Relaxed crystal structures

CeThP2 (P4/mmm), relaxed in PBE:
{"group": "P4/mmm", "cell": {"a": 4.129, "c": 5.838}, "sites": [["Ce", "1a", 0, 0, 0], ["Th", "1d", 0.5, 0.5, 0.5], ["P", "1c", 0.5, 0.5, 0], ["P", "1b", 0, 0, 0.5]]}

Ce2PTe (R-3m), relaxed in PBE:
{"group": "R-3m", "cell": {"a": 4.237, "c": 21.75}, "sites": [["Ce", "6c", 0, 0, 0.2619], ["P", "3a", 0, 0, 0], ["Te", "3b", 0, 0, 0.5]]}
